Relaxed point defects in HfSrCu2O4 (P2/c)

Each is one defect in a periodic cell, named by the atoms that it adds and removes. Nearby atoms may have rearranged, and its site needn't be the most stable one. Unless it was free, the lattice is the bulk crystal's, which may come from another functional.

O in place of one Sr atom (Cu16Hf8O33Sr7, charge -2), loosely relaxed in r2SCAN:
64
Lattice="4.1322 -7.2274 5.5737 4.1322 7.2274 5.5737 -3.9297 0 11.1819" pbc="T T T"
O -0.087 0.674 3.475
Cu 1.473 -2.209 4.16
Cu 1.599 0.661 4.21
O 3.237 -2.186 4.371
O 3.304 0.771 4.878
O -1.12 -0.609 6.264
O 4.944 2.377 6.69
Cu 0.603 2.309 6.857
Hf 3.779 -6.406 6.956
Cu 0.562 -0.528 6.994
Hf 3.652 0.807 6.979
Sr 3.653 4.482 6.965
O 3.12 -4.432 7.076
O 2.362 2.388 7.235
O 2.008 -5.387 7.545
O 2.226 -0.523 7.742
O -2.091 0.738 9.051
O 3.994 0.77 9.08
O 3.84 4.847 9.438
Sr 2.853 -4.323 9.601
O 4.027 -2.216 9.622
Sr 2.454 2.765 9.649
Hf 2.68 -0.812 9.74
Hf 2.622 6.433 9.743
Cu -0.34 -2.201 9.774
Cu 5.791 -2.214 9.82
Cu 5.683 0.644 9.789
Cu -0.431 0.654 9.822
O 1.412 -2.345 10.148
O 1.308 4.953 10.163
O 7.383 0.641 10.483
O 1.275 0.696 10.497
O -3.06 -0.795 11.86
O 3.033 -0.598 11.886
O 2.858 2.467 12.004
O 2.967 -4.791 12.091
Cu 4.53 2.117 12.439
Cu -1.332 -0.634 12.51
Cu -1.118 2.115 12.478
Hf 1.681 -6.273 12.56
Sr 1.707 -2.696 12.58
Cu 4.745 -0.632 12.571
Hf 1.661 0.888 12.556
Sr 1.706 4.576 12.557
O 0.405 -4.783 13.034
O 0.516 2.482 13.086
O 6.459 -0.773 13.244
O 0.358 -0.629 13.242
O 2.083 0.71 14.62
O 1.931 -2.363 15.007
O 2.04 4.934 14.957
Cu 3.774 0.655 15.322
Hf 0.73 6.43 15.344
Cu 3.681 -2.21 15.385
Hf 0.68 -0.818 15.389
Sr 0.853 2.769 15.446
Sr 0.446 -4.321 15.567
O -0.497 4.857 15.678
O 5.456 0.767 16.04
O 1.135 -0.529 17.385
O 1.365 -5.31 17.511
Cu 2.812 -0.547 18.093
Cu 2.773 2.3 18.246
O 4.488 -0.627 18.828

O in place of one Sr atom (Cu16Hf8O33Sr7, charge -4), loosely relaxed in r2SCAN:
64
Lattice="4.1322 -7.2274 5.5737 4.1322 7.2274 5.5737 -3.9297 0 11.1819" pbc="T T T"
O -0.138 0.563 3.45
Cu 1.505 -2.319 4.076
Cu 1.556 0.565 4.145
O 3.249 0.693 4.819
O -1.158 -0.696 6.243
O 4.907 2.341 6.651
Cu 0.601 2.241 6.847
Hf 3.575 -6.477 6.93
Hf 3.598 0.722 6.928
Sr 3.573 4.434 6.925
Cu 0.512 -0.556 7.039
O 2.247 -5.111 7.314
O 2.364 2.337 7.26
O 2.186 -0.496 7.754
O 4.159 -2.307 8.608
O -2.218 0.71 9.002
O 4.062 0.666 9.007
O 3.86 4.789 9.38
Sr 3.094 -4.325 9.502
Cu -0.269 -2.259 9.645
Hf 3.069 -1.149 9.646
Cu 5.728 0.601 9.721
Sr 2.614 2.617 9.706
Hf 2.6 6.347 9.734
Cu -0.566 0.756 9.766
O 1.494 -2.392 9.993
O 1.331 4.807 10.123
Cu 5.655 -2.404 10.235
O 7.416 0.625 10.404
O 1.042 0.962 10.52
O 4.022 -2.543 11.123
O 2.957 -0.375 11.739
O -3.109 -0.83 11.819
O 2.956 -4.998 12.062
O 2.884 2.454 12.152
Sr 1.947 -2.71 12.422
Cu 4.696 -0.678 12.397
Hf 1.581 -6.336 12.474
Cu -1.4 -0.674 12.508
Hf 1.555 0.91 12.455
Cu 4.629 2.218 12.549
Sr 1.666 4.502 12.535
Cu -1.384 2.212 12.619
O 0.39 -4.775 12.938
O 0.344 2.488 13.051
O 6.374 -0.809 13.243
O 0.319 -0.681 13.179
O 1.991 0.687 14.585
O 1.96 -2.388 14.914
O 2.064 4.883 14.947
Cu 3.708 -2.292 15.324
Hf 0.66 -0.876 15.299
Cu 3.689 0.599 15.265
Hf 0.693 6.328 15.312
Sr 0.805 2.711 15.408
Sr 0.583 -4.4 15.491
O -0.661 -2.321 15.5
O -0.565 4.807 15.61
O 5.375 0.627 15.983
O 1.132 -0.533 17.271
O 1.019 -5.126 17.778
Cu 2.786 -0.597 18.015
Cu 2.747 2.301 18.186
O 4.438 -0.727 18.791

O in place of one Sr atom (Cu16Hf8O33Sr7, charge -3, atomic moments summing to 1 μB), loosely relaxed in r2SCAN:
64
Lattice="4.1322 -7.2274 5.5737 4.1322 7.2274 5.5737 -3.9297 0 11.1819" pbc="T T T"
O -0.126 0.603 3.454
Cu 1.538 -2.298 3.873
Cu 1.612 0.612 4.058
O 3.275 0.723 4.832
O -1.124 -0.698 6.29
O 4.772 2.425 6.714
Sr 3.059 4.47 6.688
Hf 3.596 -6.508 6.926
Hf 3.548 0.752 6.944
Cu 0.435 2.196 6.96
O 2.204 -5.165 7.205
Cu 0.526 -0.608 7.166
O 2.204 2.279 7.307
O 2.239 -0.553 7.821
O 4.024 -2.514 8.767
O -2.096 0.699 9.006
O 4.106 0.671 9.007
O 3.882 4.808 9.205
Cu 5.78 -2.404 9.291
Sr 2.766 -4.44 9.456
Cu -0.164 -2.197 9.638
Cu 5.857 0.633 9.564
Cu -0.365 0.664 9.639
Sr 2.731 2.657 9.701
Hf 3.125 -1.066 9.78
Hf 2.685 6.327 9.761
O 1.586 -2.367 10.11
O 1.375 4.803 10.119
O 7.499 0.61 10.382
O 1.253 0.788 10.462
O 4.921 -1.555 10.898
O -3.202 -0.932 11.849
O 2.836 -4.809 12.045
O 2.827 -0.662 11.95
O 2.834 2.41 12.163
Hf 1.615 -6.341 12.501
Sr 1.487 -2.727 12.518
Hf 1.521 0.857 12.474
Cu 4.575 2.155 12.538
Sr 1.548 4.486 12.536
Cu 4.563 -0.661 12.635
Cu -1.535 -0.74 12.655
Cu -1.413 2.212 12.766
O 0.285 -4.9 13.011
O 0.339 2.42 13.117
O 0.21 -0.631 13.25
O 6.312 -0.729 13.329
O 2.032 0.635 14.584
O 1.979 -2.374 14.939
O 2.178 4.918 14.919
Cu 3.773 0.541 15.17
Cu 3.753 -2.3 15.259
Hf 0.776 6.333 15.315
O -0.641 -2.335 15.431
Hf 0.667 -0.865 15.36
O -0.486 4.76 15.422
Sr 1.005 2.717 15.476
Sr 0.611 -4.408 15.553
O 5.42 0.645 15.998
O 1.099 -0.547 17.355
O 1.022 -5.136 17.82
Cu 2.724 -0.602 18.19
Cu 2.606 2.29 18.351
O 4.456 -0.681 18.812

O in place of one Cu atom (Cu15Hf8O33Sr8, charge -1), loosely relaxed in r2SCAN:
64
Lattice="4.1322 -7.2274 5.5737 4.1322 7.2274 5.5737 -3.9297 0 11.1819" pbc="T T T"
O -0.211 0.637 3.626
Cu 1.477 -2.279 4.325
Cu 1.447 0.557 4.42
O 3.258 -2.319 4.633
O 3.272 4.951 4.633
O 3.219 0.618 4.925
O -1.067 -0.677 6.251
Cu 0.696 2.252 6.832
Cu 0.682 -0.628 6.868
Sr 3.955 -2.761 7.042
Hf 3.712 0.844 6.974
Sr 3.871 4.498 6.994
Hf 3.832 -6.326 7.068
O 2.49 -4.834 7.276
O 2.448 2.404 7.27
O 5.248 -4.945 7.682
O 2.357 -0.715 7.652
O -2.121 0.726 9.066
O 3.999 0.703 9.067
O 3.86 4.803 9.444
O 3.882 -2.393 9.484
Sr 2.519 -4.499 9.708
Sr 2.48 2.72 9.722
Hf 2.578 6.351 9.745
Hf 2.618 -0.846 9.766
Cu -0.431 0.595 9.796
Cu -0.485 -2.266 9.932
Cu 5.65 0.613 9.913
Cu 5.621 -2.203 9.952
O 1.306 -2.329 10.197
O 1.284 4.859 10.213
O 1.275 0.654 10.489
O 7.404 0.661 10.507
O 3.118 -0.658 11.803
O -2.976 -0.639 11.863
O 3.047 -4.909 12.113
O 3.108 2.303 12.071
Cu 4.872 -0.608 12.387
Cu 4.885 2.249 12.358
Cu -1.245 -0.719 12.463
Hf 1.742 -6.389 12.552
Sr 1.919 -2.711 12.59
Hf 1.695 0.924 12.582
Sr 1.883 4.442 12.628
O 0.467 -4.824 12.782
O 0.541 2.424 12.878
O 6.529 -0.672 13.215
O 0.404 -0.725 13.252
O 1.978 0.709 14.691
O 1.891 -2.427 15.031
O 1.891 4.812 15.076
Sr 0.38 -4.483 15.199
Sr 0.287 2.732 15.208
Hf 0.66 -0.86 15.345
Hf 0.671 6.403 15.362
Cu 3.642 -2.28 15.476
Cu 3.639 0.617 15.482
O 5.391 0.645 16.062
O 1.165 -4.827 17.389
O 1.135 -0.656 17.416
O 1.061 2.324 17.637
Cu 2.847 2.265 17.902
Cu 2.874 -0.594 18.022
O 4.523 -0.704 18.831

O in place of one Cu atom (Cu15Hf8O33Sr8, charge -3), loosely relaxed in r2SCAN:
64
Lattice="4.1322 -7.2274 5.5737 4.1322 7.2274 5.5737 -3.9297 0 11.1819" pbc="T T T"
O -0.255 0.66 3.47
Cu 1.461 0.6 4.084
Cu 1.425 -2.216 4.349
O 3.205 0.656 4.464
O 3.247 4.957 4.597
O 3.207 -2.283 4.651
O -1.095 -0.722 6.153
Cu 0.976 2.081 6.849
Hf 3.703 -6.374 6.934
Cu 0.585 -0.84 6.875
Sr 3.861 -2.667 7.005
Sr 3.946 4.504 6.962
O 2.419 -4.834 7.302
Hf 4.49 1.14 7.278
O 2.763 2.276 7.299
O 2.079 -1.14 7.819
O 5.888 1.893 8.425
O -2.192 0.844 9.147
O 3.809 0.503 9.227
O 3.823 4.791 9.428
O 3.847 -2.517 9.52
Sr 2.493 2.619 9.712
Hf 2.522 6.317 9.68
Sr 2.488 -4.562 9.781
Hf 2.482 -1.003 9.753
Cu -0.541 0.702 9.945
Cu 5.582 -2.27 9.978
Cu 5.53 0.531 10.036
Cu -0.527 -2.509 10.111
O 1.263 4.802 10.17
O 1.265 -2.507 10.437
O 7.344 0.546 10.538
O 1.209 0.569 10.497
O 3.028 -0.714 11.878
O -2.963 -0.644 11.851
O 3.024 2.267 12.114
O 3.288 -5.073 12.18
Cu -1.33 2.256 12.215
Cu 4.826 -0.641 12.326
Cu 4.804 2.201 12.425
Cu -1.231 -0.696 12.46
Hf 1.774 -6.43 12.59
Hf 1.7 0.764 12.561
Sr 1.873 4.469 12.594
O 0.604 -4.81 12.672
Sr 2.092 -2.831 12.749
O 0.429 2.364 12.68
O 0.437 -0.806 13.232
O 6.474 -0.774 13.165
O 2 0.714 14.633
O 1.904 4.793 15.036
Sr -0.021 -4.539 15.08
O 1.842 -2.472 15.144
Sr 0.213 2.765 15.09
Hf 0.687 6.38 15.285
Hf 0.635 -0.798 15.424
Cu 3.682 0.723 15.375
Cu 3.605 -2.415 15.515
O 5.393 0.612 16.05
O 1.227 2.581 17.188
O 1.039 -0.527 17.434
Cu 3.043 2.57 17.527
O 1.001 -4.879 17.578
O 4.68 -0.732 18.842

O in place of one Cu atom (Cu15Hf8O33Sr8, charge -2, atomic moments summing to 1 μB), loosely relaxed in r2SCAN:
64
Lattice="4.1322 -7.2274 5.5737 4.1322 7.2274 5.5737 -3.9297 0 11.1819" pbc="T T T"
O -0.137 0.651 3.486
Cu 1.466 -2.255 4.298
Cu 1.53 0.59 4.294
O 3.241 -2.321 4.602
O 3.229 4.94 4.57
O 3.267 0.658 4.854
O -1.022 -0.693 6.197
Cu 0.727 -0.653 6.823
Cu 0.835 2.17 6.878
Sr 3.856 4.459 6.947
Hf 3.734 -6.4 6.954
Sr 3.853 -2.709 6.987
Hf 4.161 0.937 7.143
O 2.443 -4.861 7.311
O 2.605 2.309 7.329
O 2.35 -0.761 7.672
O 5.857 1.588 8.232
O -2.185 0.82 9.142
O 3.829 0.6 9.266
O 3.855 4.782 9.414
O 3.838 -2.456 9.465
Hf 2.504 -0.927 9.71
Sr 2.467 2.667 9.731
Hf 2.598 6.334 9.719
Sr 2.543 -4.549 9.767
Cu 5.577 -2.27 9.919
Cu 5.569 0.592 9.925
Cu -0.532 0.674 9.93
Cu -0.522 -2.41 9.981
O 1.293 4.861 10.182
O 1.261 -2.459 10.272
O 1.214 0.583 10.497
O 7.344 0.564 10.529
O -2.993 -0.681 11.845
O 3.039 -0.713 11.828
O 3.046 2.27 12.136
O 3.164 -4.996 12.171
Cu -1.309 2.244 12.229
Cu 4.798 -0.63 12.4
Cu -1.265 -0.671 12.465
Cu 4.82 2.198 12.464
Hf 1.735 -6.437 12.578
Hf 1.718 0.783 12.562
Sr 1.891 4.477 12.597
O 0.508 -4.847 12.722
Sr 1.952 -2.799 12.665
O 0.447 2.367 12.694
O 6.465 -0.724 13.204
O 0.394 -0.749 13.25
O 2.006 0.698 14.637
O 1.874 -2.481 15.084
Sr 0.232 2.728 15.114
O 1.875 4.757 15.054
Sr 0.143 -4.555 15.156
Cu 3.709 0.668 15.333
Hf 0.67 6.363 15.276
Hf 0.674 -0.838 15.444
Cu 3.64 -2.388 15.458
O 5.416 0.625 16.04
O 1.105 2.477 17.267
O 1.092 -0.678 17.426
O 1.027 -4.896 17.581
Cu 2.852 2.354 17.822
O 4.687 -0.755 18.833

O in place of one Hf atom (Cu16Hf7O33Sr8, charge -2), loosely relaxed in r2SCAN:
64
Lattice="4.1322 -7.2274 5.5737 4.1322 7.2274 5.5737 -3.9297 0 11.1819" pbc="T T T"
O -0.1 0.541 4.033
Cu 1.55 -2.316 4.205
Cu 1.628 0.637 4.405
O 3.323 -2.312 4.546
O 3.382 0.737 4.882
O -1.181 -0.763 6.408
O 4.931 2.458 6.655
O 4.821 -4.619 6.819
Cu 0.585 2.297 6.923
O 3.605 -5.531 7.006
Sr 3.609 -2.481 6.96
Cu 0.535 -0.603 7.046
Hf 3.637 0.972 6.966
Sr 3.614 4.773 6.955
O 2.393 -4.597 7.155
O 2.346 2.459 7.298
O 2.261 -0.593 7.685
O 3.932 0.72 9.045
O -2.072 0.706 9.053
O 3.979 -2.304 9.371
O 3.924 4.786 9.417
Cu 5.691 0.623 9.513
Sr 2.879 -4.62 9.649
Cu -0.333 -2.318 9.692
Cu 5.76 -2.318 9.68
Cu -0.378 0.592 9.733
Sr 2.612 2.752 9.733
Hf 2.634 -0.855 9.773
Hf 2.651 6.358 9.794
O 1.427 -2.43 10.095
O 1.331 4.772 10.224
O 1.299 0.678 10.479
O -2.854 -0.847 11.646
O 2.98 -0.719 11.842
O 2.954 -4.862 12.123
O 3.004 2.278 12.185
Cu 4.816 2.079 12.356
Cu -1.274 -0.697 12.456
Sr 1.605 4.424 12.549
Hf 1.679 -6.403 12.557
Sr 1.667 -2.806 12.554
Hf 1.659 0.82 12.559
Cu 4.618 -0.676 12.679
Cu -1.536 2.049 12.844
O 0.396 -4.865 13.001
O 0.286 2.246 12.966
O 0.367 -0.726 13.281
O 6.206 -0.82 13.476
O 2.073 0.661 14.631
O 2.053 4.792 14.853
O 1.949 -2.431 15.015
Hf 0.739 -0.861 15.346
Hf 0.724 6.361 15.323
Cu 3.718 -2.329 15.382
Cu 3.761 0.587 15.355
Sr 0.821 2.751 15.4
Sr 0.52 -4.619 15.473
O -0.544 4.775 15.659
O 5.444 0.709 16.06
O 1.076 -0.611 17.439
Cu 2.791 -0.6 18.101
Cu 2.759 2.294 18.23
O 4.514 -0.735 18.713
O 3.483 0.551 21.107

O in place of one Hf atom (Cu16Hf7O33Sr8, charge -4), loosely relaxed in r2SCAN:
64
Lattice="4.1322 -7.2274 5.5737 4.1322 7.2274 5.5737 -3.9297 0 11.1819" pbc="T T T"
Cu 1.572 -2.384 3.998
O -0.051 0.44 3.97
Cu 1.658 0.542 4.424
O 3.411 0.705 4.886
O -1.206 -0.823 6.388
O 4.922 2.425 6.715
O 4.157 -4.795 6.858
Sr 3.211 -2.592 6.854
Cu 0.588 2.23 6.904
Sr 3.485 4.693 6.879
Hf 3.657 0.887 6.987
Cu 0.458 -0.626 7.14
O 2.348 2.398 7.266
O 2.193 -0.52 7.753
O 1.594 -3.793 7.951
O -2.06 0.609 9.019
O 3.993 0.689 9.049
O 3.997 -2.299 9.299
O 3.93 4.722 9.313
Cu 5.773 0.544 9.441
Sr 3.001 -4.652 9.544
Cu 5.793 -2.356 9.525
Cu -0.258 -2.404 9.582
Cu -0.361 0.479 9.669
Sr 2.649 2.683 9.707
Hf 2.653 -0.914 9.795
Hf 2.684 6.301 9.777
O 1.373 4.698 10.189
O 1.419 -2.358 10.293
O 1.277 0.631 10.469
O -2.846 -1.068 11.626
O 2.992 -0.73 11.87
O 2.957 -4.93 12.108
O 2.791 2.245 12.057
Hf 1.651 -6.444 12.525
Cu -1.29 -0.925 12.48
Hf 1.595 0.746 12.537
Sr 1.527 4.378 12.519
Sr 1.688 -2.876 12.593
Cu 4.586 -0.764 12.746
Cu -1.275 2.744 12.723
Cu 4.31 2.777 12.816
O 0.393 -4.919 13.035
O 0.356 2.202 13.139
O 0.339 -0.798 13.296
O 6.202 -0.869 13.475
O 2.093 0.568 14.614
O 2.099 4.742 14.78
O 2.002 -2.444 14.994
Cu 3.8 0.523 15.282
Hf 0.751 6.271 15.303
Cu 3.763 -2.385 15.36
Hf 0.753 -0.93 15.37
Sr 0.985 2.686 15.461
Sr 0.636 -4.696 15.591
O -0.602 -2.387 15.584
O -0.517 4.668 15.562
O 5.456 0.633 16.042
O 1.018 -0.689 17.465
O 1.334 -3.783 17.733
Cu 2.715 -0.696 18.184
Cu 2.742 2.263 18.332
O 4.476 -0.769 18.701
O 3.532 0.468 21.179

O in place of one Hf atom (Cu16Hf7O33Sr8, charge -3, atomic moments summing to 1 μB), loosely relaxed in r2SCAN:
64
Lattice="4.1322 -7.2274 5.5737 4.1322 7.2274 5.5737 -3.9297 0 11.1819" pbc="T T T"
Cu 1.587 -2.382 4.008
O -0.005 0.434 3.984
Cu 1.717 0.589 4.384
O 3.462 0.731 4.887
O -1.208 -0.834 6.386
O 4.936 2.433 6.719
Sr 3.472 4.718 6.841
O 3.825 -4.865 6.903
Sr 3.217 -2.553 6.883
Cu 0.579 2.261 6.893
Hf 3.659 0.914 6.989
Cu 0.463 -0.581 7.111
O 2.342 2.413 7.258
O 2.187 -0.499 7.772
O 1.4 -3.587 8.116
O -2.034 0.631 9.005
Cu -0.007 -2.705 9.057
O 4.018 0.694 9.058
O 3.997 -2.304 9.334
O 3.95 4.727 9.285
Cu 5.802 0.527 9.447
Sr 3.043 -4.688 9.508
Cu 5.821 -2.385 9.503
Cu -0.337 0.616 9.643
Sr 2.658 2.699 9.689
Hf 2.683 -0.873 9.822
Hf 2.713 6.301 9.778
O 1.382 4.71 10.179
O 1.314 -2.229 10.31
O 1.286 0.676 10.469
O -2.798 -1.111 11.6
O 2.983 -0.719 11.886
O 2.955 -4.902 12.056
O 2.786 2.253 12.063
Hf 1.668 -6.427 12.513
Cu -1.297 -0.918 12.531
Hf 1.553 0.744 12.54
Sr 1.378 4.381 12.507
Sr 1.667 -2.868 12.598
Cu 4.58 -0.761 12.763
Cu 4.284 2.783 12.817
Cu -1.425 2.496 12.908
O 0.402 -4.918 13.051
O 0.321 2.2 13.149
O 0.34 -0.792 13.327
O 6.203 -0.842 13.483
O 2.112 0.566 14.608
O 2.278 4.764 14.742
O 2.002 -2.471 15.018
Cu 3.773 -2.374 15.321
Cu 3.818 0.52 15.276
Hf 0.823 6.263 15.278
Hf 0.775 -0.933 15.391
Sr 1.065 2.701 15.468
O -0.455 4.655 15.48
Sr 0.602 -4.711 15.634
O -0.594 -2.377 15.632
O 5.481 0.658 16.021
O 1.003 -0.714 17.494
O 1.163 -4.031 17.929
Cu 2.705 -0.666 18.2
Cu 2.751 2.253 18.351
O 4.479 -0.738 18.692
O 3.569 0.416 21.176

Sr in place of one O atom (Cu16Hf8O31Sr9, charge +2), loosely relaxed in r2SCAN:
64
Lattice="4.1322 -7.2274 5.5737 4.1322 7.2274 5.5737 -3.9297 0 11.1819" pbc="T T T"
O -0.193 0.654 3.405
Cu 1.505 0.604 4.126
Cu 1.592 -2.276 4.297
O 3.368 -2.372 4.579
O 3.221 4.914 4.655
O 3.197 0.662 4.85
O -1.09 -0.74 6.256
Hf 3.582 -6.377 6.885
Hf 3.562 0.848 6.908
Sr 3.708 -2.745 6.979
Cu 0.6 -0.8 7.013
Sr 4.223 4.517 7.043
Cu 0.564 1.655 7.092
O 2.32 -4.839 7.299
O 2.295 2.448 7.269
O 2.318 -0.745 7.708
O 3.945 0.753 9.008
O -2.06 0.663 9.054
O 3.967 4.863 9.444
Cu -0.344 -2.266 9.571
Cu 5.46 -2.024 9.622
Sr 2.584 -4.567 9.725
Cu -0.332 0.602 9.688
Cu 5.664 0.578 9.672
Hf 2.644 6.357 9.716
Hf 2.719 -0.768 9.808
Sr 2.679 2.756 9.754
O 1.475 -2.348 9.971
O 1.315 4.847 9.978
O 7.36 0.697 10.392
O 1.357 0.656 10.472
O -3.049 -0.588 11.798
O 3.026 -0.754 11.931
O 3.025 -4.79 12.205
O 2.934 2.41 12.177
Sr 4.86 -2.796 12.359
Sr 1.193 -2.702 12.424
Cu -1.408 2.27 12.533
Cu 4.689 2.388 12.539
Sr 1.57 4.504 12.498
Hf 1.756 -6.388 12.582
Cu -1.388 -0.455 12.555
Hf 1.684 0.876 12.6
Cu 4.626 -0.049 12.787
O 0.384 -4.948 12.891
O 0.36 2.357 12.887
O 6.382 -0.792 13.17
O 0.278 -0.589 13.291
O 2.04 0.72 14.664
O 1.936 -2.345 14.808
O 1.964 4.867 14.962
Sr 0.737 -4.506 15.327
Cu 3.673 -2.246 15.251
Cu 3.77 0.633 15.299
Sr 0.52 2.766 15.311
Hf 0.606 6.346 15.321
Hf 0.696 -0.838 15.363
O 5.464 0.655 16.047
O 1.043 -0.658 17.43
O 0.998 2.267 17.71
O 0.959 -4.89 17.75
Cu 2.757 2.143 18.088
Cu 2.72 -0.613 18.199
O 4.452 -0.668 18.822

Sr in place of one O atom (Cu16Hf8O31Sr9, charge +4), loosely relaxed in r2SCAN:
64
Lattice="4.1322 -7.2274 5.5737 4.1322 7.2274 5.5737 -3.9297 0 11.1819" pbc="T T T"
O -0.255 0.697 3.469
Cu 1.449 0.638 4.206
Cu 1.517 -2.197 4.412
O 3.291 -2.379 4.621
O 3.309 4.837 4.814
O 3.183 0.655 4.865
O -1.175 -0.765 6.252
O 4.833 -4.802 6.644
Hf 3.534 0.809 6.899
Cu 0.556 1.915 6.935
Hf 3.564 -6.346 6.956
Sr 3.512 -2.735 6.989
Cu 0.51 -0.727 6.962
O 2.323 2.425 7.25
Sr 4.81 4.5 7.161
O 2.251 -4.845 7.261
O 2.202 -0.683 7.677
Cu 6.485 -2.066 8.793
O 3.95 0.528 9.048
O -2.158 0.675 9.066
O 3.954 4.885 9.368
Sr 2.201 -4.7 9.682
Cu -0.29 -2.236 9.666
Cu 5.673 0.448 9.672
Cu -0.471 0.657 9.74
Sr 2.724 2.81 9.706
Hf 2.598 6.325 9.723
Hf 2.352 -0.554 9.776
O 1.554 -2.365 9.985
O 1.322 4.797 10.028
O 7.328 0.621 10.448
O 1.181 0.859 10.482
O 2.973 -0.631 11.769
Sr 5.54 -2.632 11.855
O -3.007 -0.498 11.856
O 2.961 -4.922 12.056
O 2.869 2.422 12.16
Sr 1.585 -2.743 12.507
Cu -1.305 -0.368 12.513
Cu 4.624 2.36 12.495
Sr 1.545 4.487 12.535
Hf 1.698 -6.424 12.564
Hf 1.618 0.927 12.641
Cu -1.486 2.416 12.71
Cu 4.483 -0.158 12.835
O 0.42 -4.898 12.877
O 0.292 2.367 13.017
O 0.326 -0.677 13.247
O 6.295 -0.683 13.206
O 1.974 0.703 14.674
O 1.917 -2.372 14.919
O 2.019 4.88 15.079
Cu 3.69 -2.317 15.241
Hf 0.638 -0.884 15.337
Sr 0.633 -4.495 15.352
Cu 3.651 0.512 15.359
Sr 0.658 2.723 15.42
Hf 0.728 6.403 15.414
O 5.317 0.525 16.101
O 0.995 -0.726 17.43
O 1.052 2.164 17.815
Cu 2.692 -0.667 18.103
Cu 2.824 2.046 18.103
O 4.359 -0.724 18.895

Sr in place of one O atom (Cu16Hf8O31Sr9, charge -2), loosely relaxed in r2SCAN:
64
Lattice="4.1322 -7.2274 5.5737 4.1322 7.2274 5.5737 -3.9297 0 11.1819" pbc="T T T"
Sr 1.762 -0.756 3.019
Cu 1.637 -3.601 4.484
O 3.358 4.834 4.534
O 3.293 0.64 4.85
Cu 0.984 0.934 5.12
O -1.294 -0.836 6.516
O 4.697 -4.89 6.579
O 4.741 2.47 6.647
Hf 3.055 -6.152 6.674
Sr 3.419 -2.705 6.911
Hf 3.528 0.872 6.941
Sr 3.313 4.64 6.958
Cu 0.455 -0.607 7.079
Cu 0.435 2.259 7.119
O 2.226 2.383 7.378
O 2.194 -4.683 7.678
O 2.189 -0.67 7.68
O 3.259 6.999 8.134
O 3.978 0.629 8.934
O -2.055 0.644 9.026
O 3.945 -2.337 9.333
O 4.192 4.907 9.501
Cu -0.33 0.643 9.65
Cu -0.384 -2.292 9.667
Cu 5.692 -2.152 9.84
Hf 2.7 -0.823 9.763
Sr 2.838 2.734 9.772
Sr 2.774 -4.456 9.91
Cu 5.61 1.223 10.018
O 1.501 4.887 9.987
Hf 2.88 6.35 10.022
O 1.366 -2.355 10.114
O 1.326 0.773 10.417
Cu -0.881 -0.718 11.668
O -2.763 -1.081 11.776
Cu 4.809 -0.289 11.846
O 2.855 -0.72 11.855
Cu 4.777 2.298 12.016
O 2.831 2.434 12.237
O 2.782 -4.821 12.391
Hf 1.66 0.87 12.544
Sr 1.339 4.408 12.464
Hf 1.527 -6.409 12.584
Sr 1.513 -2.716 12.559
Cu -1.595 2.21 12.555
O 0.174 2.237 12.942
O 0.214 -4.919 12.957
O 0.27 -0.659 13.276
O 2.094 0.686 14.638
O 2.014 4.711 14.769
O 2.063 -2.372 14.978
Cu 3.849 -2.262 15.225
Sr 0.717 -4.514 15.329
Cu 3.809 0.582 15.343
Hf 0.811 -0.84 15.43
Sr 0.682 2.706 15.379
Hf 0.818 6.29 15.396
O -0.628 -2.234 15.559
O 5.522 0.654 16.057
O 1.01 -0.718 17.492
Cu 2.695 -0.665 18.193
Cu 2.539 2.338 18.384
O 4.39 -0.717 18.855
O 3.712 0.571 21.486

Sr in place of one O atom (Cu16Hf8O31Sr9, charge -4), loosely relaxed in r2SCAN:
64
Lattice="4.1322 -7.2274 5.5737 4.1322 7.2274 5.5737 -3.9297 0 11.1819" pbc="T T T"
O -0.388 0.716 3.48
Cu 1.36 0.714 4.122
Cu 1.424 -2.268 4.411
O 3.209 -2.343 4.691
O 3.067 0.702 4.848
O 3.277 4.888 4.854
O -1.201 -0.796 6.208
Hf 3.538 -6.432 6.943
Hf 3.462 0.874 6.896
O 2.325 2.61 7.092
O 2.315 -4.849 7.213
Sr 3.867 -2.755 7.155
Sr 4.182 4.517 7.159
Cu 0.398 -0.658 7.377
Cu 0.514 1.78 7.358
O 2.414 -0.805 7.509
O 3.789 0.739 9.033
Cu -0.214 0.579 9.338
O -2.235 0.757 9.266
O 3.802 4.881 9.522
Sr 2.1 -4.588 9.639
O 3.309 -2.494 9.583
Cu -0.262 -1.979 9.59
Hf 2.324 -0.752 9.63
Cu 5.53 0.652 9.686
Sr 2.392 2.74 9.706
Hf 2.35 6.372 9.715
O 1.183 4.792 10.152
O 7.215 0.639 10.443
O 1.262 0.733 10.708
Sr 5.053 -2.678 11.335
O 2.989 -0.845 11.692
O -3.034 -0.59 11.845
O 3.028 -4.66 11.987
O 2.909 2.481 12.097
Sr 1.482 -2.706 12.493
Cu -1.339 -0.491 12.536
Cu 4.653 2.198 12.501
Sr 1.503 4.502 12.559
Hf 1.979 -6.345 12.701
Hf 1.861 0.836 12.683
Cu -1.422 2.515 12.861
O 0.474 -4.882 12.975
O 0.44 2.279 13.028
O 6.511 -0.955 13.065
Cu 4.48 -0.313 13.162
O 0.323 -0.65 13.284
O 1.81 -2.375 14.919
O 1.845 0.742 14.86
Cu 3.639 -2.031 15.032
O 1.92 4.886 14.986
Cu 3.75 0.53 15.208
Hf 0.63 6.382 15.348
Sr 0.529 -4.5 15.403
Hf 0.586 -0.827 15.384
Sr 0.617 2.756 15.408
O 5.364 0.671 16.301
O 0.997 -0.573 17.403
O 0.974 -5.006 17.754
O 1.055 2.229 17.83
Cu 2.706 -0.688 18.219
Cu 2.842 2.149 18.159
O 4.48 -0.601 18.873
Cu 2.594 -2.612 19.785
